Relaxed crystal structures

Ba3La9AsSe15 (R3), relaxed in r2SCAN+rVV10:
{"group": "R3", "cell": {"a": 12.983, "c": 16.057}, "sites": [["La", "9b", 0.1646, 0.9598, 0.2083], ["La", "9b", 0.1649, 0.2043, 0.9648], ["Ba", "9b", 0.1625, 0.9585, 0.7131], ["La", "9b", 0.1672, 0.2128, 0.4608], ["As", "3a", 0, 0, 0.0815], ["Se", "3a", 0, 0, 0.3256], ["Se", "3a", 0, 0, 0.5643], ["Se", "3a", 0, 0, 0.8458], ["Se", "9b", 0.1085, 0.7368, 0.3092], ["Se", "9b", 0.1154, 0.7282, 0.8144], ["Se", "9b", 0.6176, 0.7335, 0.5622], ["Se", "9b", 0.6148, 0.7402, 0.063]]}

Ba3La8CdSe16 (P-4), relaxed in r2SCAN+rVV10:
{"group": "P-4", "cell": {"a": 9.196, "c": 9.218}, "sites": [["Cd", "1a", 0, 0, 0], ["Ba", "1d", 0.5, 0.5, 0.5], ["Ba", "2g", 0, 0.5, 0.255], ["La", "4h", 0.6418, 0.2531, 0.1254], ["La", "4h", 0.1233, 0.7527, 0.631], ["Se", "4h", 0.9232, 0.1705, 0.3159], ["Se", "4h", 0.4161, 0.6704, 0.8137], ["Se", "4h", 0.5757, 0.1703, 0.4348], ["Se", "4h", 0.0604, 0.6952, 0.951]]}

Ba3CaLa8Se16 (P-4), relaxed in r2SCAN+rVV10:
{"group": "P-4", "cell": {"a": 9.215, "c": 9.167}, "sites": [["Ca", "1a", 0, 0, 0], ["Ba", "1d", 0.5, 0.5, 0.5], ["Ba", "2g", 0, 0.5, 0.251], ["La", "4h", 0.6332, 0.2495, 0.124], ["La", "4h", 0.1256, 0.7519, 0.6269], ["Se", "4h", 0.9233, 0.1674, 0.3073], ["Se", "4h", 0.42, 0.6694, 0.8111], ["Se", "4h", 0.5779, 0.169, 0.4383], ["Se", "4h", 0.0704, 0.6836, 0.9448]]}
